Relaxed point defects in CuAlBeO3 (R-3m)

Each is one defect in a periodic cell, named by the atoms that it adds and removes. Nearby atoms may have rearranged, and its site needn't be the most stable one. Unless it was free, the lattice is the bulk crystal's, which may come from another functional.

N in place of one O atom (Al24Be24Cu24NO71, charge +1), loosely relaxed in r2SCAN:
144
Lattice="8.3804 4.8384 0 8.3804 -4.8384 0 4.1902 -0.8064 -15.6516" pbc="T T T"
Cu 11.223 -3.195 -15.637
Cu 16.71 -3.197 -15.629
O 13.988 -3.241 -13.874
O 8.417 -3.221 -13.777
O 4.208 -0.814 -13.799
O 6.985 -0.82 -13.804
O 12.525 -0.771 -13.825
O 15.403 -0.814 -13.788
O 9.716 -0.745 -13.807
O 18.24 -0.74 -13.82
O 11.145 1.629 -13.778
O 13.975 1.598 -13.802
O 11.251 -3.159 -13.727
O 8.303 1.682 -13.709
Al 13.938 -1.54 -13.003
Al 11.097 -1.521 -12.925
Al 16.881 -1.515 -12.946
Al 12.633 -4.063 -12.812
Al 9.827 -3.988 -12.793
Al 5.596 -1.65 -12.831
Al 8.363 -1.601 -12.812
Al 6.924 0.766 -12.83
Al 9.743 0.847 -12.791
Al 12.566 0.829 -12.805
Al 15.378 0.82 -12.803
Al 11.21 3.242 -12.811
O 13.976 0.018 -11.859
O 16.775 -0.024 -11.854
O 11.201 -4.821 -11.825
O 7.005 -2.431 -11.833
O 9.824 -2.378 -11.839
O 5.603 -0.11 -11.838
O 8.348 0.034 -11.826
O 11.169 -0.012 -11.848
O 12.565 2.41 -11.831
O 9.743 2.463 -11.845
O 14.77 -2.553 -11.685
N 13.037 -2.537 -11.69
Be 11.181 -4.849 -10.173
Be 6.99 -2.434 -10.186
Be 9.795 -2.423 -10.184
Be 5.58 -0.051 -10.181
Be 8.372 -0.005 -10.176
Be 11.182 -0.018 -10.192
Be 13.964 0.002 -10.19
Be 16.751 -0.018 -10.197
Be 9.756 2.414 -10.192
Be 12.564 2.403 -10.182
Be 12.644 -2.442 -10.063
Be 15.263 -2.441 -10.045
O 16.707 -1.648 -9.754
O 9.771 -4.046 -9.726
O 5.587 -1.65 -9.7
O 8.392 -1.621 -9.718
O 11.204 -1.64 -9.725
O 6.967 0.778 -9.674
O 9.776 0.796 -9.727
O 12.563 0.795 -9.718
O 15.371 0.796 -9.722
O 11.154 3.21 -9.717
O 12.577 -4.085 -9.647
O 13.97 -1.568 -9.558
Cu 9.768 -4.035 -7.837
Cu 5.587 -1.635 -7.815
Cu 8.388 -1.618 -7.831
Cu 11.185 -1.619 -7.828
Cu 16.743 -1.622 -7.842
Cu 4.192 0.761 -7.786
Cu 6.981 0.779 -7.795
Cu 9.78 0.806 -7.838
Cu 12.563 0.805 -7.826
Cu 15.372 0.803 -7.831
Cu 11.161 3.218 -7.83
Cu 13.97 -1.57 -7.726
O 9.778 -4.03 -5.956
O 8.38 -1.611 -5.954
O 9.776 0.81 -5.958
O 8.379 3.228 -5.957
O 11.173 3.227 -5.952
O 5.586 -1.615 -5.941
O 11.175 -1.611 -5.949
O 13.967 -1.611 -5.887
O 4.193 0.805 -5.923
O 6.981 0.806 -5.928
O 12.57 0.807 -5.946
O 15.364 0.806 -5.95
Be 8.379 -3.225 -5.467
Be 11.174 -3.225 -5.459
Be 4.189 -0.81 -5.451
Be 6.982 -0.809 -5.455
Be 9.777 -0.804 -5.467
Be 8.38 1.617 -5.461
Be 11.173 1.615 -5.465
Be 13.967 1.612 -5.457
Be 9.777 4.033 -5.468
Be 12.566 -0.803 -5.443
Be 15.369 -0.803 -5.444
Be 5.585 1.611 -5.435
O 8.376 -3.226 -3.833
O 11.177 -3.224 -3.827
O 4.19 -0.811 -3.82
O 6.98 -0.81 -3.824
O 9.777 -0.803 -3.835
O 12.568 -0.806 -3.815
O 15.368 -0.806 -3.817
O 5.584 1.613 -3.808
O 8.378 1.618 -3.828
O 11.176 1.616 -3.829
O 13.968 1.614 -3.821
O 9.777 4.031 -3.832
Al 9.776 -4.034 -2.858
Al 8.378 -1.613 -2.856
Al 9.778 0.809 -2.856
Al 5.587 -1.614 -2.837
Al 11.173 -1.612 -2.848
Al 13.966 -1.612 -2.832
Al 4.187 0.806 -2.838
Al 6.983 0.808 -2.845
Al 12.57 0.809 -2.845
Al 15.366 0.809 -2.843
Al 8.381 3.228 -2.842
Al 11.174 3.227 -2.845
O 6.987 -2.418 -1.857
O 9.775 -2.419 -1.894
O 2.79 0.001 -1.872
O 5.586 -0.001 -1.869
O 8.382 0.001 -1.885
O 11.17 0.002 -1.875
O 13.968 0.004 -1.872
O 16.765 0.004 -1.87
O 6.985 2.419 -1.859
O 9.778 2.419 -1.874
O 12.569 2.418 -1.861
O 12.565 -2.418 -1.85
Cu 9.783 -2.452 -0.058
Cu 4.21 -2.416 0
Cu 0.012 -0.003 -0.017
Cu 2.792 -0.006 -0.02
Cu 5.545 0.033 -0.024
Cu 8.353 0.025 -0.044
Cu 11.197 0 -0.027
Cu 14.017 0.037 -0.031
Cu 6.964 2.43 0.001
Cu 9.783 2.419 -0.02

N in place of one O atom (Al50Be50Cu50NO149, charge -1), relaxed in r2SCAN:
300
Lattice="-13.9673 0 0 -6.9837 -12.096 0 -6.9837 -4.032 15.6516" pbc="T T T"
Cu -18.171 -12.092 -0.001
Cu -9.763 -12.092 -0.001
Cu -19.557 -9.692 -0.001
Cu -16.767 -9.681 0.004
Cu -13.968 -9.679 0.004
Cu -11.168 -9.681 0.004
Cu -8.377 -9.692 -0.001
Cu -18.161 -7.264 0.004
Cu -15.366 -7.258 0.004
Cu -12.57 -7.258 0.004
Cu -9.775 -7.264 0.004
Cu -6.984 -7.266 0.002
Cu -13.968 -4.832 0.004
Cu -11.177 -4.834 0.004
Cu -8.382 -4.84 0.003
Cu -5.586 -4.84 0.003
Cu -2.791 -4.834 0.004
Cu -15.353 -2.41 -0.001
Cu -12.582 -2.41 -0.001
Cu -9.784 -2.415 0.002
Cu -6.984 -2.418 0.003
Cu -4.183 -2.416 0.002
Cu -8.387 0 0.004
Cu -5.581 -0.001 0.004
N -20.951 -12.097 1.774
O -18.112 -12.091 1.862
O -15.357 -12.097 1.87
O -12.578 -12.097 1.87
O -9.822 -12.091 1.862
O -16.753 -9.673 1.87
O -13.968 -9.677 1.87
O -11.182 -9.674 1.87
O -19.526 -9.642 1.862
O -8.409 -9.642 1.863
O -18.154 -7.252 1.87
O -15.364 -7.259 1.87
O -12.572 -7.259 1.87
O -9.781 -7.252 1.87
O -6.984 -7.25 1.867
O -16.765 -4.845 1.87
O -13.968 -4.848 1.87
O -11.17 -4.846 1.87
O -8.38 -4.839 1.868
O -5.588 -4.839 1.868
O -15.381 -2.462 1.863
O -12.554 -2.463 1.863
O -9.77 -2.424 1.867
O -6.984 -2.421 1.868
O -4.198 -2.424 1.867
Al -18.162 -10.486 2.837
Al -15.365 -10.485 2.84
Al -12.57 -10.485 2.84
Al -9.773 -10.487 2.837
Al -6.983 -10.516 2.765
Al -16.762 -8.065 2.84
Al -13.968 -8.065 2.84
Al -11.173 -8.065 2.84
Al -8.38 -8.068 2.84
Al -5.588 -8.068 2.84
Al -15.364 -5.645 2.84
Al -12.571 -5.645 2.84
Al -9.779 -5.646 2.838
Al -6.984 -5.647 2.836
Al -4.189 -5.646 2.838
Al -13.967 -3.222 2.837
Al -11.176 -3.224 2.84
Al -8.381 -3.226 2.836
Al -5.586 -3.226 2.836
Al -2.791 -3.224 2.84
Al -12.598 -0.791 2.765
Al -9.78 -0.806 2.84
Al -6.984 -0.806 2.838
Al -4.187 -0.806 2.84
Al -1.369 -0.791 2.765
O -19.537 -11.28 3.826
O -16.751 -11.286 3.831
O -13.968 -11.289 3.829
O -11.184 -11.286 3.831
O -8.398 -11.28 3.826
O -18.149 -8.865 3.831
O -15.361 -8.87 3.829
O -12.574 -8.87 3.829
O -9.786 -8.865 3.831
O -6.984 -8.876 3.813
O -16.76 -6.453 3.829
O -13.968 -6.455 3.829
O -11.176 -6.453 3.829
O -8.381 -6.45 3.826
O -5.587 -6.45 3.826
O -15.365 -4.043 3.831
O -12.57 -4.043 3.831
O -9.776 -4.034 3.826
O -6.984 -4.033 3.825
O -4.192 -4.034 3.826
O -13.967 -1.634 3.826
O -11.178 -1.611 3.813
O -8.379 -1.615 3.826
O -5.589 -1.615 3.826
O -2.79 -1.612 3.813
Be -19.554 -11.29 5.437
Be -8.38 -11.29 5.437
Be -6.983 -8.881 5.439
Be -13.967 -1.613 5.437
Be -11.183 -1.608 5.439
Be -2.784 -1.608 5.439
Be -16.761 -11.288 5.456
Be -13.967 -11.289 5.458
Be -11.173 -11.288 5.456
Be -18.156 -8.873 5.456
Be -15.363 -8.871 5.459
Be -12.571 -8.871 5.459
Be -9.778 -8.873 5.456
Be -16.759 -6.453 5.458
Be -13.967 -6.453 5.459
Be -11.175 -6.453 5.458
Be -8.38 -6.455 5.456
Be -5.587 -6.455 5.456
Be -15.362 -4.033 5.456
Be -12.573 -4.033 5.456
Be -9.779 -4.031 5.456
Be -6.984 -4.033 5.456
Be -4.188 -4.031 5.456
Be -8.383 -1.612 5.456
Be -5.585 -1.612 5.456
O -22.348 -12.903 5.945
O -19.554 -12.903 5.945
O -16.762 -12.903 5.945
O -13.967 -12.903 5.947
O -11.173 -12.903 5.945
O -20.951 -10.484 5.945
O -19.555 -8.065 5.945
O -8.38 -8.065 5.945
O -18.157 -5.646 5.947
O -9.777 -5.646 5.947
O -6.984 -5.645 5.946
O -16.76 -3.226 5.945
O -11.174 -3.226 5.945
O -8.38 -3.226 5.946
O -5.587 -3.226 5.946
O -18.153 -10.481 5.951
O -15.362 -10.483 5.951
O -12.573 -10.483 5.951
O -9.781 -10.482 5.951
O -16.759 -8.064 5.951
O -13.967 -8.065 5.951
O -11.176 -8.064 5.951
O -15.364 -5.648 5.951
O -12.571 -5.648 5.951
O -13.967 -3.231 5.951
Cu -22.346 -12.902 7.821
Cu -19.556 -12.902 7.821
Cu -16.764 -12.903 7.823
Cu -13.967 -12.901 7.824
Cu -11.17 -12.903 7.823
Cu -20.951 -10.485 7.821
Cu -18.159 -10.484 7.826
Cu -15.365 -10.483 7.828
Cu -12.571 -10.483 7.828
Cu -9.776 -10.484 7.826
Cu -19.556 -8.068 7.823
Cu -16.761 -8.065 7.828
Cu -13.968 -8.065 7.828
Cu -11.175 -8.065 7.828
Cu -8.379 -8.068 7.823
Cu -18.156 -5.646 7.824
Cu -15.364 -5.646 7.828
Cu -12.572 -5.646 7.828
Cu -9.779 -5.646 7.824
Cu -6.984 -5.647 7.823
Cu -16.759 -3.223 7.823
Cu -13.968 -3.225 7.826
Cu -11.176 -3.223 7.823
Cu -8.382 -3.225 7.823
Cu -5.586 -3.225 7.823
O -22.348 -12.903 9.704
O -19.555 -12.903 9.705
O -16.762 -12.902 9.704
O -13.968 -12.9 9.703
O -11.174 -12.902 9.704
O -20.952 -10.484 9.705
O -18.158 -10.484 9.707
O -15.365 -10.483 9.707
O -12.571 -10.483 9.707
O -9.778 -10.484 9.707
O -19.554 -8.065 9.704
O -16.76 -8.065 9.707
O -13.968 -8.065 9.708
O -11.175 -8.065 9.708
O -8.382 -8.065 9.704
O -18.155 -5.647 9.703
O -15.364 -5.646 9.707
O -12.572 -5.646 9.708
O -9.78 -5.647 9.703
O -6.984 -5.646 9.701
O -16.76 -3.226 9.704
O -13.968 -3.226 9.707
O -11.175 -3.226 9.704
O -8.382 -3.225 9.701
O -5.586 -3.225 9.701
Be -25.141 -14.515 10.191
Be -22.348 -14.515 10.193
Be -19.555 -14.515 10.194
Be -16.762 -14.515 10.191
Be -13.968 -14.514 10.188
Be -23.744 -12.097 10.193
Be -20.952 -12.097 10.193
Be -18.159 -12.097 10.194
Be -15.365 -12.096 10.193
Be -12.571 -12.096 10.193
Be -22.348 -9.678 10.193
Be -19.555 -9.678 10.194
Be -16.762 -9.678 10.195
Be -13.968 -9.677 10.196
Be -11.174 -9.678 10.195
Be -20.952 -7.259 10.191
Be -18.158 -7.259 10.193
Be -15.365 -7.258 10.196
Be -12.571 -7.258 10.196
Be -9.778 -7.259 10.193
Be -19.553 -4.84 10.189
Be -16.76 -4.839 10.193
Be -13.968 -4.839 10.195
Be -11.175 -4.839 10.193
Be -8.383 -4.84 10.189
O -25.139 -14.514 11.823
O -22.348 -14.515 11.827
O -19.555 -14.515 11.828
O -16.763 -14.515 11.823
O -13.967 -14.509 11.815
O -23.744 -12.096 11.827
O -20.951 -12.096 11.828
O -18.158 -12.096 11.828
O -15.365 -12.094 11.826
O -12.57 -12.094 11.826
O -22.348 -9.678 11.828
O -19.555 -9.678 11.828
O -16.761 -9.677 11.829
O -13.968 -9.677 11.829
O -11.174 -9.677 11.829
O -20.951 -7.26 11.823
O -18.156 -7.26 11.826
O -15.364 -7.258 11.829
O -12.572 -7.258 11.829
O -9.779 -7.26 11.826
O -19.549 -4.842 11.815
O -16.759 -4.839 11.826
O -13.968 -4.839 11.829
O -11.177 -4.839 11.826
O -8.386 -4.842 11.815
Al -26.54 -15.323 12.807
Al -23.746 -15.322 12.816
Al -20.951 -15.322 12.818
Al -18.156 -15.323 12.816
Al -15.362 -15.323 12.807
Al -25.143 -12.904 12.816
Al -22.349 -12.903 12.817
Al -19.554 -12.903 12.817
Al -16.76 -12.904 12.816
Al -13.968 -12.905 12.814
Al -23.745 -10.483 12.818
Al -20.951 -10.483 12.817
Al -18.158 -10.484 12.818
Al -15.364 -10.484 12.817
Al -12.571 -10.484 12.817
Al -22.348 -8.063 12.816
Al -19.555 -8.063 12.816
Al -16.762 -8.064 12.817
Al -13.968 -8.064 12.818
Al -11.174 -8.064 12.817
Al -20.951 -5.643 12.807
Al -18.159 -5.644 12.814
Al -15.365 -5.645 12.817
Al -12.57 -5.645 12.817
Al -9.776 -5.644 12.814
O -6.984 -4.032 13.749
O -23.745 -13.709 13.785
O -20.951 -13.709 13.786
O -18.157 -13.709 13.785
O -15.364 -13.71 13.778
O -12.571 -13.71 13.778
O -22.348 -11.29 13.786
O -19.555 -11.29 13.786
O -16.761 -11.29 13.786
O -13.968 -11.291 13.784
O -11.174 -11.29 13.786
O -20.951 -8.87 13.785
O -18.158 -8.871 13.786
O -15.364 -8.871 13.786
O -12.571 -8.871 13.786
O -9.777 -8.871 13.786
O -19.555 -6.45 13.778
O -16.762 -6.451 13.784
O -13.968 -6.452 13.786
O -11.174 -6.451 13.784
O -8.38 -6.451 13.778
O -18.159 -4.032 13.778
O -15.365 -4.032 13.786
O -12.571 -4.032 13.786
O -9.776 -4.032 13.778
Cu -6.983 -4.032 15.625

N in place of one O atom (Al50Be50Cu50NO149, atomic moments summing to 1 μB), relaxed in r2SCAN:
300
Lattice="-13.9673 0 0 -6.9837 -12.096 0 -6.9837 -4.032 15.6516" pbc="T T T"
Cu -18.159 -12.092 -0.001
Cu -12.573 -12.094 0.003
Cu -9.776 -12.093 -0.001
Cu -19.551 -9.68 -0.001
Cu -16.757 -9.675 0.002
Cu -13.966 -9.677 0.002
Cu -11.177 -9.675 0.003
Cu -8.384 -9.679 -0.001
Cu -15.363 -7.256 0.002
Cu -12.571 -7.257 0.002
Cu -9.779 -7.255 0.003
Cu -6.985 -7.256 0.001
Cu -4.191 -7.255 0.002
Cu -16.76 -4.841 0.002
Cu -13.967 -4.842 0.003
Cu -11.173 -4.841 0.002
Cu -8.382 -4.839 0.002
Cu -5.588 -4.84 0.002
Cu -15.361 -2.419 -0.001
Cu -12.574 -2.421 -0.001
Cu -9.776 -2.421 0.001
Cu -6.986 -2.418 0.002
Cu -4.193 -2.421 0.001
Cu -8.379 -0.001 0.003
N -20.951 -12.096 1.77
O -18.117 -12.09 1.854
O -15.358 -12.097 1.865
O -12.577 -12.097 1.865
O -9.818 -12.091 1.854
O -16.754 -9.673 1.864
O -13.967 -9.676 1.865
O -11.181 -9.673 1.865
O -19.529 -9.645 1.854
O -8.406 -9.644 1.855
O -18.155 -7.252 1.865
O -15.363 -7.258 1.865
O -12.572 -7.258 1.866
O -9.78 -7.252 1.866
O -6.984 -7.251 1.862
O -16.765 -4.844 1.865
O -13.967 -4.846 1.865
O -11.17 -4.844 1.866
O -8.379 -4.838 1.865
O -5.588 -4.838 1.864
O -15.38 -2.457 1.854
O -12.555 -2.458 1.855
O -9.771 -2.423 1.862
O -6.984 -2.421 1.864
O -4.196 -2.423 1.861
Al -18.159 -10.484 2.838
Al -15.363 -10.484 2.839
Al -12.571 -10.484 2.84
Al -9.776 -10.484 2.838
Al -6.984 -10.508 2.775
Al -16.761 -8.063 2.839
Al -13.967 -8.064 2.84
Al -11.174 -8.063 2.84
Al -8.381 -8.065 2.84
Al -5.587 -8.065 2.84
Al -15.365 -5.645 2.839
Al -12.57 -5.645 2.839
Al -9.778 -5.645 2.838
Al -6.984 -5.646 2.837
Al -4.19 -5.645 2.838
Al -13.967 -3.224 2.838
Al -11.175 -3.226 2.84
Al -8.381 -3.226 2.838
Al -5.587 -3.226 2.838
Al -2.793 -3.226 2.84
Al -12.592 -0.795 2.775
Al -9.777 -0.806 2.84
Al -6.984 -0.806 2.838
Al -4.19 -0.806 2.84
Al -1.375 -0.794 2.775
O -19.539 -11.281 3.818
O -16.753 -11.286 3.825
O -13.967 -11.289 3.825
O -11.181 -11.287 3.826
O -8.395 -11.281 3.818
O -18.151 -8.866 3.825
O -15.362 -8.87 3.824
O -12.572 -8.87 3.825
O -9.784 -8.866 3.826
O -6.983 -8.875 3.809
O -16.76 -6.452 3.825
O -13.968 -6.453 3.824
O -11.175 -6.452 3.826
O -8.38 -6.45 3.823
O -5.587 -6.45 3.822
O -15.365 -4.04 3.826
O -12.57 -4.04 3.826
O -9.776 -4.033 3.823
O -6.983 -4.032 3.821
O -4.191 -4.033 3.822
O -13.968 -1.63 3.818
O -11.178 -1.61 3.809
O -8.379 -1.614 3.822
O -5.588 -1.614 3.822
O -2.79 -1.611 3.809
Be -19.555 -11.29 5.44
Be -8.38 -11.29 5.44
Be -6.983 -8.879 5.442
Be -13.967 -1.612 5.44
Be -11.181 -1.608 5.442
Be -2.786 -1.608 5.442
Be -16.761 -11.289 5.457
Be -13.967 -11.289 5.459
Be -11.173 -11.289 5.457
Be -18.157 -8.871 5.457
Be -15.364 -8.87 5.458
Be -12.571 -8.87 5.459
Be -9.777 -8.872 5.457
Be -16.76 -6.452 5.459
Be -13.967 -6.451 5.459
Be -11.175 -6.452 5.459
Be -8.38 -6.453 5.457
Be -5.587 -6.453 5.456
Be -15.363 -4.032 5.457
Be -12.572 -4.032 5.457
Be -9.778 -4.031 5.457
Be -6.983 -4.032 5.456
Be -4.189 -4.031 5.457
Be -8.382 -1.612 5.457
Be -5.585 -1.612 5.457
O -22.347 -12.902 5.942
O -19.555 -12.902 5.942
O -16.762 -12.903 5.942
O -13.967 -12.903 5.945
O -11.173 -12.903 5.942
O -20.951 -10.484 5.942
O -18.155 -10.482 5.947
O -15.363 -10.482 5.947
O -12.572 -10.483 5.948
O -9.779 -10.482 5.947
O -19.555 -8.065 5.942
O -16.759 -8.064 5.947
O -13.967 -8.064 5.947
O -11.175 -8.064 5.948
O -8.379 -8.065 5.942
O -18.157 -5.645 5.944
O -15.364 -5.646 5.948
O -12.571 -5.646 5.948
O -9.777 -5.645 5.945
O -6.983 -5.644 5.944
O -16.76 -3.224 5.942
O -13.967 -3.228 5.948
O -11.174 -3.224 5.942
O -8.38 -3.226 5.944
O -5.587 -3.226 5.944
Cu -22.347 -12.902 7.821
Cu -19.555 -12.902 7.821
Cu -16.763 -12.902 7.822
Cu -13.967 -12.901 7.823
Cu -11.171 -12.902 7.822
Cu -20.951 -10.484 7.821
Cu -18.158 -10.483 7.824
Cu -15.364 -10.482 7.826
Cu -12.571 -10.483 7.826
Cu -9.777 -10.483 7.825
Cu -19.555 -8.066 7.822
Cu -16.76 -8.064 7.826
Cu -13.968 -8.064 7.826
Cu -11.175 -8.064 7.826
Cu -8.379 -8.066 7.822
Cu -18.156 -5.645 7.823
Cu -15.364 -5.645 7.826
Cu -12.572 -5.645 7.826
Cu -9.779 -5.645 7.823
Cu -6.984 -5.646 7.822
Cu -16.76 -3.223 7.822
Cu -13.968 -3.226 7.825
Cu -11.175 -3.223 7.822
Cu -8.381 -3.225 7.822
Cu -5.586 -3.225 7.822
O -22.348 -12.902 9.705
O -19.555 -12.902 9.704
O -16.761 -12.902 9.704
O -13.968 -12.9 9.704
O -11.174 -12.902 9.704
O -20.952 -10.483 9.704
O -18.158 -10.483 9.706
O -15.365 -10.483 9.707
O -12.571 -10.483 9.707
O -9.778 -10.483 9.707
O -19.554 -8.064 9.704
O -16.761 -8.064 9.707
O -13.968 -8.064 9.708
O -11.175 -8.064 9.708
O -8.382 -8.064 9.704
O -18.156 -5.645 9.704
O -15.364 -5.645 9.707
O -12.572 -5.645 9.708
O -9.779 -5.646 9.704
O -6.984 -5.645 9.703
O -16.761 -3.226 9.704
O -13.968 -3.226 9.707
O -11.175 -3.226 9.705
O -8.381 -3.225 9.703
O -5.587 -3.225 9.703
Be -25.14 -14.514 10.188
Be -22.348 -14.515 10.191
Be -19.555 -14.515 10.191
Be -16.763 -14.515 10.188
Be -13.968 -14.513 10.186
Be -23.744 -12.096 10.191
Be -20.952 -12.096 10.19
Be -18.159 -12.096 10.191
Be -15.365 -12.095 10.191
Be -12.571 -12.096 10.191
Be -22.348 -9.677 10.191
Be -19.555 -9.677 10.191
Be -16.762 -9.677 10.192
Be -13.968 -9.677 10.193
Be -11.174 -9.677 10.193
Be -20.952 -7.259 10.188
Be -18.158 -7.258 10.191
Be -15.365 -7.258 10.193
Be -12.571 -7.258 10.193
Be -9.778 -7.258 10.191
Be -19.553 -4.839 10.186
Be -16.761 -4.838 10.191
Be -13.968 -4.838 10.193
Be -11.175 -4.838 10.191
Be -8.382 -4.839 10.186
O -25.14 -14.514 11.826
O -22.348 -14.515 11.83
O -19.555 -14.515 11.83
O -16.762 -14.515 11.826
O -13.967 -14.511 11.821
O -23.745 -12.096 11.83
O -20.951 -12.096 11.829
O -18.158 -12.096 11.829
O -15.365 -12.095 11.829
O -12.571 -12.096 11.829
O -22.348 -9.677 11.83
O -19.555 -9.676 11.829
O -16.761 -9.677 11.829
O -13.968 -9.677 11.83
O -11.174 -9.677 11.83
O -20.952 -7.259 11.826
O -18.158 -7.258 11.829
O -15.365 -7.257 11.83
O -12.571 -7.257 11.831
O -9.778 -7.258 11.829
O -19.551 -4.84 11.82
O -16.761 -4.838 11.829
O -13.968 -4.838 11.83
O -11.175 -4.838 11.83
O -8.384 -4.84 11.821
Al -26.539 -15.322 12.803
Al -23.745 -15.321 12.814
Al -20.951 -15.322 12.815
Al -18.158 -15.321 12.814
Al -15.364 -15.321 12.803
Al -25.142 -12.903 12.814
Al -22.348 -12.902 12.814
Al -19.554 -12.902 12.814
Al -16.761 -12.903 12.814
Al -13.968 -12.903 12.812
Al -23.745 -10.483 12.815
Al -20.951 -10.483 12.814
Al -18.158 -10.483 12.815
Al -15.365 -10.483 12.815
Al -12.571 -10.483 12.815
Al -22.348 -8.064 12.814
Al -19.555 -8.063 12.814
Al -16.761 -8.064 12.815
Al -13.968 -8.064 12.815
Al -11.174 -8.064 12.815
Al -20.951 -5.644 12.803
Al -18.159 -5.645 12.812
Al -15.365 -5.644 12.815
Al -12.572 -5.644 12.815
Al -9.777 -5.644 12.812
O -23.745 -13.709 13.79
O -20.951 -13.709 13.788
O -18.157 -13.709 13.789
O -15.363 -13.712 13.785
O -12.572 -13.712 13.786
O -22.348 -11.289 13.788
O -19.555 -11.289 13.788
O -16.761 -11.29 13.788
O -13.968 -11.291 13.788
O -11.175 -11.291 13.788
O -20.951 -8.869 13.789
O -18.159 -8.87 13.788
O -15.364 -8.87 13.789
O -12.571 -8.87 13.789
O -9.777 -8.869 13.788
O -16.763 -6.45 13.788
O -13.968 -6.451 13.789
O -11.173 -6.45 13.789
O -19.557 -6.448 13.785
O -8.379 -6.448 13.786
O -18.161 -4.032 13.786
O -15.366 -4.032 13.788
O -12.57 -4.032 13.788
O -9.774 -4.032 13.786
O -6.984 -4.032 13.761
Cu -6.983 -4.032 15.632
